Relaxed surfaces of Fe13Co2 (C2/m)

Miller indices refer to the conventional cell with roughly a = 12.1 Å, b = 4.0 Å, c = 7.4 Å, beta = 105.8°. A slab's termination, or an adsorbate's site, needn't be the most stable one. Unless it was free, the lattice is the bulk crystal's, which may come from another functional.

A (001) slab with Fe12 beyond the crystal's formula (2 Co and 25 Fe atoms, net moment 72.8 μB), relaxed in r2SCAN:
27
Lattice="4.0294 0 0 -2.0147 6.0361 0 0 0 25.5856" pbc="T T F"
Fe 0 0.011 7.119
Fe 2.015 2.025 7.118
Fe 0 4.037 7.121
Fe 2.015 0.006 8.486
Fe 0 2.019 8.481
Fe 2.015 4.031 8.468
Fe 2.015 6.026 9.945
Fe 2.015 2.034 9.95
Fe 0 4.03 9.956
Fe 2.015 0.024 11.373
Fe 0 1.996 11.355
Co 2.015 4.027 11.367
Fe 0 0 12.793
Fe 2.015 2.028 12.803
Fe 0 4.008 12.783
Co 0 2.009 14.218
Fe 2.015 4.04 14.231
Fe 0 6.012 14.213
Fe 0 0.01 15.64
Fe 2.015 2.006 15.629
Fe 0 4.002 15.635
Fe 0 2.006 17.118
Fe 2.015 4.017 17.105
Fe 0 6.03 17.1
Fe 2.015 1.999 18.465
Fe 0 4.011 18.467
Fe 2.015 6.025 18.467

A (001) slab with Fe9 beyond the crystal's formula (2 Co and 22 Fe atoms, net moment 65.6 μB), relaxed in r2SCAN:
24
Lattice="4.0294 0 0 -2.0147 6.0361 0 0 0 24.1644" pbc="T T F"
Fe 2.015 0.001 7.116
Fe 0 2.002 7.067
Fe 2.015 4.003 7.117
Fe 0 0.009 8.487
Fe 2.015 2 8.491
Fe 0 3.99 8.487
Co 0 1.998 9.948
Fe 2.015 4.027 9.927
Fe 0 6.01 9.927
Fe 2.015 2 11.331
Fe 0 0.005 11.363
Fe 0 3.994 11.363
Fe 2.015 0.004 12.802
Fe 0 1.999 12.833
Fe 2.015 3.994 12.801
Co 2.015 2.001 14.217
Fe 0 4.025 14.237
Fe 2.015 6.008 14.238
Fe 2.015 0.009 15.677
Fe 0 1.999 15.673
Fe 2.015 3.989 15.677
Fe 0 3.998 17.048
Fe 2.015 6.032 17.048
Fe 2.015 1.997 17.097

A (001) slab with Fe3 beyond the crystal's formula (4 Co and 29 Fe atoms, net moment 87.4 μB), relaxed in r2SCAN:
33
Lattice="4.0294 0 0 -2.0147 6.0361 0 0 0 28.4367" pbc="T T F"
Fe 2.015 1.994 7.139
Fe 0 4.005 7.118
Fe 2.015 6.017 7.118
Co 0 1.993 8.463
Fe 2.015 4.008 8.46
Fe 0 6.013 8.459
Fe 2.015 1.993 9.908
Fe 0 3.988 9.927
Fe 2.015 6.033 9.924
Fe 0 1.993 11.392
Fe 2.015 3.988 11.368
Fe 0 6.032 11.371
Co 2.015 1.989 12.796
Fe 0 4.02 12.793
Fe 2.015 5.997 12.775
Fe 0 1.973 14.211
Fe 2.015 3.999 14.218
Fe 0 6.024 14.226
Fe 0 3.978 15.644
Co 2.015 6.009 15.641
Fe 2.015 2.001 15.662
Fe 0 6.005 17.045
Fe 0 1.966 17.065
Fe 2.015 4.01 17.069
Fe 2.015 1.965 18.513
Fe 0 4.01 18.51
Fe 2.015 6.005 18.529
Fe 0 1.984 19.978
Fe 2.015 3.99 19.977
Co 0 6.004 19.974
Fe 2.015 1.98 21.318
Fe 0 3.992 21.318
Fe 2.015 6.003 21.297

A (001) slab with Fe6 beyond the crystal's formula (4 Co and 32 Fe atoms, net moment 95.4 μB), relaxed in r2SCAN:
36
Lattice="4.0294 0 0 -2.0147 6.0361 0 0 0 29.9207" pbc="T T F"
Fe 0 2.035 7.143
Fe 2.015 4.032 7.098
Fe 0 6.034 7.149
Fe 2.015 2.041 8.521
Fe 0 4.03 8.528
Fe 2.015 6.02 8.516
Fe 0 2.001 9.943
Fe 2.015 0.019 9.959
Co 2.015 4.026 9.981
Fe 0 -0.001 11.39
Fe 2.015 2.025 11.4
Fe 0 4.01 11.382
Co 0 2.007 12.814
Fe 2.015 4.037 12.832
Fe 0 6.009 12.806
Fe 0 0.008 14.237
Fe 2.015 1.999 14.212
Fe 0 3.995 14.237
Fe 2.015 0.003 15.683
Fe 0 2 15.708
Fe 2.015 3.99 15.683
Co 2.015 1.992 17.107
Fe 0 4.026 17.114
Fe 2.015 5.998 17.088
Fe 0 1.973 18.521
Fe 2.015 3.999 18.53
Fe 0 6.025 18.539
Co 2.015 6.009 19.94
Fe 2.015 1.998 19.977
Fe 0 3.98 19.961
Fe 0 1.958 21.4
Fe 2.015 4.015 21.404
Fe 0 6.005 21.392
Fe 2.015 1.963 22.777
Fe 0 4.001 22.772
Fe 2.015 6.003 22.823

A (001) slab (4 Co and 26 Fe atoms, net moment 79.4 μB), relaxed in r2SCAN:
30
Lattice="4.0294 0 0 -2.0147 6.0361 0 0 0 26.9809" pbc="T T F"
Fe 2.015 2.006 7.129
Fe 2.015 6.032 7.127
Fe 0 4.018 7.154
Fe 0 2.002 8.457
Co 2.015 4.018 8.468
Fe 0 6.035 8.467
Fe 2.015 2.016 9.937
Fe 0 4.006 9.93
Fe 2.015 6.03 9.93
Co 0 2.002 11.34
Fe 2.015 4.028 11.349
Fe 0 6.011 11.341
Fe 2.015 2.001 12.745
Fe 0 0.004 12.768
Fe 0 3.995 12.768
Fe 2.015 0.004 14.213
Fe 0 1.998 14.236
Fe 2.015 3.995 14.213
Co 2.015 1.997 15.641
Fe 0 4.024 15.64
Fe 2.015 6.007 15.632
Fe 0 1.983 17.044
Fe 2.015 4.005 17.05
Fe 0 6.029 17.051
Fe 2.015 1.996 18.524
Fe 0 4 18.513
Co 2.015 6.017 18.513
Fe 0 6.017 19.827
Fe 0 1.993 19.852
Fe 2.015 4.003 19.854

A (001) slab with Fe9 beyond the crystal's formula (6 Co and 48 Fe atoms, net moment 144.3 μB), relaxed in r2SCAN:
54
Lattice="6.3635 0 0 2.5515 7.6443 0 0 0 25.5856" pbc="T T F"
Fe 0.041 0.064 7.057
Fe 2.552 1.332 7.072
Fe 1.301 3.881 7.097
Fe 3.85 5.183 7.073
Fe 6.392 6.412 7.103
Co 5.065 2.425 7.158
Fe 5.716 4.423 8.426
Fe 4.468 0.641 8.475
Fe 6.989 1.928 8.482
Fe 3.203 3.192 8.465
Fe 1.929 5.751 8.474
Fe 4.481 7.027 8.473
Fe 6.362 0.007 9.939
Fe 2.569 1.278 9.944
Fe 7.626 3.833 9.93
Fe 3.849 5.092 9.933
Fe 6.372 6.355 9.946
Fe 5.092 2.539 9.987
Fe 4.447 7.014 11.349
Co 4.456 0.629 11.365
Fe 0.664 1.905 11.373
Fe 3.168 3.195 11.352
Co 5.735 4.458 11.362
Fe 1.94 5.727 11.367
Fe 0 0 12.793
Fe 2.562 1.272 12.803
Fe 5.073 2.55 12.79
Fe 1.276 3.822 12.793
Fe 3.842 5.094 12.796
Fe 6.353 6.372 12.783
Fe 4.468 0.63 14.237
Fe 6.975 1.917 14.219
Co 3.18 3.186 14.224
Fe 5.747 4.449 14.234
Fe 8.251 5.739 14.212
Co 4.459 7.015 14.22
Fe 2.543 1.29 15.64
Fe 3.823 5.105 15.599
Fe 6.346 6.366 15.642
Fe 2.553 7.638 15.647
Fe 5.066 2.552 15.652
Fe 1.289 3.811 15.656
Fe 4.434 0.617 17.113
Fe 6.986 1.894 17.112
Fe 5.712 4.452 17.12
Fe 1.926 5.716 17.104
Fe 4.447 7.003 17.11
Fe 3.199 3.221 17.16
Co 3.85 5.219 18.428
Fe 2.523 1.232 18.483
Fe 5.065 2.461 18.512
Fe 7.614 3.763 18.489
Fe 6.363 6.312 18.513
Fe 8.874 7.581 18.529

A (001) slab with Fe18 beyond the crystal's formula (4 Co and 44 Fe atoms, net moment 130.5 μB), relaxed in r2SCAN:
48
Lattice="4.0294 0 0 0 12.0723 0 0 0 28.4219" pbc="T T F"
Fe 0 1.915 8.536
Fe 0 10.147 8.52
Fe 2.015 12.058 8.598
Fe 0 8.012 9.842
Fe 2.015 2.071 9.875
Fe 0 4.032 9.876
Fe 2.015 6.033 9.897
Fe 2.015 9.954 9.884
Fe 0 12.052 9.938
Fe 0 6.041 11.334
Fe 0 9.986 11.349
Fe 0 2.024 11.36
Fe 2.015 4.033 11.353
Fe 2.015 7.994 11.368
Fe 2.015 12.069 11.375
Co 2.015 1.996 12.774
Fe 0 4.037 12.78
Fe 2.015 6.002 12.777
Co 0 8.016 12.797
Fe 2.015 10.049 12.781
Fe 0 12.025 12.761
Fe 0 1.977 14.19
Fe 2.015 3.999 14.211
Fe 0 6.02 14.232
Fe 2.015 8.006 14.208
Fe 0 10.035 14.211
Fe 2.015 12.064 14.214
Fe 2.015 1.995 15.645
Fe 0 3.961 15.642
Co 2.015 6.002 15.647
Fe 2.015 10.021 15.641
Co 0 12.054 15.625
Fe 0 8.045 15.661
Fe 2.015 8.001 17.047
Fe 2.015 0.004 17.054
Fe 0 1.957 17.088
Fe 2.015 3.964 17.069
Fe 0 5.973 17.062
Fe 0 10.084 17.073
Fe 2.015 1.965 18.525
Fe 0 3.965 18.546
Fe 2.015 5.926 18.547
Fe 0 8.018 18.484
Fe 2.015 10.116 18.538
Fe 0 12.058 18.579
Fe 2.015 8.012 19.824
Fe 0 6.083 19.886
Fe 0 9.923 19.901

A (001) slab with Fe3 beyond the crystal's formula (6 Co and 42 Fe atoms, net moment 127.7 μB), relaxed in r2SCAN:
48
Lattice="6.3635 0 0 2.5515 7.6443 0 0 0 24.1644" pbc="T T F"
Fe 6.978 1.961 7.123
Fe 3.161 3.297 7.07
Fe 5.697 4.504 7.134
Fe 8.274 5.79 7.077
Fe 4.459 7.112 7.062
Co 4.474 0.474 7.182
Fe 0.005 0.006 8.502
Fe 2.555 1.29 8.49
Fe 5.039 2.534 8.473
Fe 1.281 3.838 8.491
Fe 3.814 5.129 8.501
Fe 6.34 6.38 8.517
Fe 6.973 1.926 9.92
Co 3.172 3.194 9.945
Fe 5.722 4.444 9.928
Fe 8.258 5.741 9.934
Fe 4.46 0.624 9.966
Co 4.452 7.023 9.954
Fe 2.533 1.281 11.332
Fe 3.81 5.1 11.334
Fe 0.006 0.003 11.361
Fe 5.065 2.558 11.362
Fe 1.278 3.823 11.362
Fe 6.34 6.371 11.364
Fe 4.425 0.642 12.804
Fe 0.642 1.918 12.8
Fe 3.172 3.189 12.83
Fe 5.704 4.466 12.803
Fe 1.918 5.731 12.803
Fe 4.45 7.008 12.832
Fe 6.335 0.021 14.198
Co 2.53 1.266 14.211
Fe 5.088 2.548 14.23
Fe 7.624 3.845 14.236
Co 3.811 5.095 14.219
Fe 6.373 6.363 14.245
Fe 0.642 1.91 15.647
Fe 4.426 0.639 15.662
Fe 3.169 3.16 15.663
Fe 5.702 4.452 15.673
Fe 1.944 5.755 15.691
Fe 4.427 6.999 15.674
Co 6.321 0.171 16.982
Fe 1.285 3.785 17.03
Fe 6.368 6.329 17.041
Fe 2.523 1.177 17.102
Fe 5.072 2.499 17.087
Fe 3.822 4.992 17.094

A (001) slab with Fe4 beyond the crystal's formula (8 Co and 56 Fe atoms, net moment 168.2 μB), relaxed in r2SCAN:
64
Lattice="6.3635 0 0 2.5515 7.6443 0 0 0 28.4367" pbc="T T F"
Fe 0.017 0.028 7.13
Fe 5.053 2.53 7.129
Fe 7.596 3.808 7.14
Fe 6.387 6.392 7.142
Fe 2.536 1.278 7.187
Fe 5.669 4.484 8.444
Fe 1.951 5.717 8.443
Fe 4.472 0.625 8.482
Fe 6.959 1.932 8.48
Co 3.171 3.192 8.494
Co 4.448 7.01 8.496
Fe 2.533 1.279 9.91
Fe 5.061 2.572 9.927
Fe 7.642 3.835 9.924
Fe 3.809 5.101 9.906
Fe 6.338 6.366 9.927
Fe 2.555 7.631 9.923
Fe 4.425 0.647 11.366
Fe 6.999 1.912 11.37
Fe 3.164 3.189 11.394
Fe 5.697 4.47 11.363
Fe 1.916 5.733 11.367
Fe 4.449 7.014 11.394
Fe 6.327 0.012 12.775
Co 2.526 1.281 12.798
Fe 5.092 2.549 12.794
Fe 7.601 3.835 12.779
Co 3.803 5.103 12.794
Fe 6.371 6.369 12.797
Fe 4.431 0.645 14.218
Fe 6.991 1.914 14.226
Fe 3.147 3.197 14.211
Fe 5.707 4.467 14.218
Fe 8.267 5.737 14.226
Fe 4.423 7.02 14.211
Co 6.336 0.009 15.639
Fe 5.042 2.565 15.64
Co 7.611 3.831 15.643
Fe 6.322 6.385 15.643
Fe 2.535 1.278 15.662
Fe 3.813 5.099 15.657
Fe 6.964 1.921 17.043
Fe 8.25 5.745 17.043
Fe 4.437 0.643 17.071
Fe 3.134 3.201 17.069
Fe 5.716 4.464 17.074
Fe 4.415 7.022 17.067
Fe 6.329 0.011 18.527
Fe 2.495 1.304 18.513
Fe 5.076 2.568 18.509
Fe 7.605 3.834 18.53
Fe 3.772 5.099 18.513
Fe 6.353 6.362 18.51
Co 6.966 1.924 19.941
Co 8.242 5.743 19.942
Fe 4.39 0.665 19.955
Fe 3.099 3.218 19.994
Fe 5.745 4.45 19.993
Fe 4.454 7.002 19.957
Fe 6.326 0.012 21.25
Fe 2.482 1.262 21.307
Fe 5.026 2.543 21.295
Fe 3.817 5.127 21.297
Fe 6.361 6.405 21.307

A (001) slab with Fe16 beyond the crystal's formula (4 Co and 42 Fe atoms, net moment 125.5 μB), relaxed in r2SCAN:
46
Lattice="4.0294 0 0 0 12.0723 0 0 0 25.5856" pbc="T T F"
Fe 2.015 6.184 7.108
Fe 0 7.924 7.098
Fe 2.015 4.032 8.443
Fe 0 10.07 8.434
Fe 2.015 0.001 8.513
Fe 0 2.04 8.51
Fe 0 5.973 8.481
Fe 2.015 8.134 8.471
Fe 2.015 2.043 9.918
Fe 2.015 6.009 9.93
Fe 0 8.092 9.932
Fe 0 12.06 9.91
Fe 0 4.006 9.955
Fe 2.015 10.097 9.951
Fe 2.015 8.034 11.337
Fe 2.015 0.031 11.363
Fe 0 1.994 11.351
Co 2.015 4.022 11.379
Fe 0 6.061 11.361
Co 0 10.07 11.367
Fe 0 0 12.793
Fe 2.015 2.024 12.807
Fe 0 4.009 12.789
Fe 2.015 6.036 12.793
Fe 0 8.063 12.797
Fe 2.015 10.048 12.778
Co 0 2.002 14.218
Fe 2.015 4.038 14.249
Fe 0 6.012 14.225
Co 2.015 8.05 14.207
Fe 0 10.079 14.235
Fe 2.015 12.041 14.222
Fe 2.015 1.975 15.635
Fe 0 8.067 15.63
Fe 0 0.012 15.675
Fe 0 3.981 15.653
Fe 2.015 6.064 15.656
Fe 2.015 10.029 15.668
Fe 2.015 -0.001 17.073
Fe 2.015 3.938 17.114
Fe 0 6.099 17.105
Fe 2.015 8.041 17.143
Fe 0 10.033 17.076
Fe 0 2.002 17.152
Fe 0 4.148 18.488
Fe 2.015 5.888 18.478

A (001) slab with Fe10 beyond the crystal's formula (8 Co and 62 Fe atoms, net moment 183.8 μB), relaxed in r2SCAN:
70
Lattice="4.0294 0 0 0 12.0723 0 0 0 31.3054" pbc="T T F"
Fe 2.015 0.141 7.108
Fe 0 1.865 7.088
Fe 2.015 2.058 8.501
Fe 0 3.944 8.518
Fe 2.015 10.091 8.517
Fe 0 12.021 8.496
Fe 2.015 5.998 8.557
Fe 0 8.062 8.587
Co 0 2 9.941
Fe 2.015 4.041 9.929
Fe 0 6.011 9.897
Co 2.015 8.04 9.896
Fe 0 10.039 9.934
Fe 2.015 12.038 9.928
Fe 2.015 1.994 11.329
Fe 0 8.029 11.349
Fe 0 4 11.361
Fe 2.015 6.049 11.361
Fe 2.015 10.023 11.365
Fe 0 12.071 11.36
Fe 2.015 0 12.805
Fe 0 1.999 12.832
Fe 2.015 3.992 12.802
Fe 0 6.038 12.81
Fe 2.015 8.031 12.832
Fe 0 10.024 12.808
Co 2.015 1.992 14.224
Fe 0 4.026 14.232
Fe 2.015 5.997 14.216
Co 0 8.026 14.235
Fe 2.015 10.058 14.234
Fe 0 12.031 14.209
Fe 0 1.973 15.643
Fe 2.015 8.007 15.648
Fe 2.015 3.999 15.653
Fe 0 6.025 15.662
Fe 0 10.035 15.653
Fe 2.015 12.063 15.658
Fe 2.015 2.001 17.089
Fe 0 3.972 17.073
Co 2.015 6.005 17.081
Fe 0 8.039 17.096
Fe 2.015 10.012 17.072
Co 0 12.044 17.07
Fe 0 1.959 18.495
Fe 2.015 4.005 18.504
Fe 0 5.999 18.474
Fe 2.015 7.998 18.501
Fe 0 10.046 18.497
Fe 2.015 12.039 18.473
Fe 2.015 1.949 19.945
Fe 0 3.998 19.944
Fe 0 7.999 19.945
Fe 2.015 10.047 19.94
Fe 2.015 6.004 19.977
Fe 0 12.041 19.957
Fe 0 1.986 21.408
Fe 2.015 3.957 21.376
Co 0 5.998 21.364
Fe 2.015 8.032 21.378
Fe 0 10.031 21.372
Co 2.015 12.03 21.409
Fe 2.015 1.999 22.749
Fe 0 12.008 22.718
Fe 0 4.053 22.787
Fe 2.015 5.939 22.804
Fe 0 8.049 22.81
Fe 2.015 9.979 22.788
Fe 0 6.132 24.218
Fe 2.015 7.857 24.197
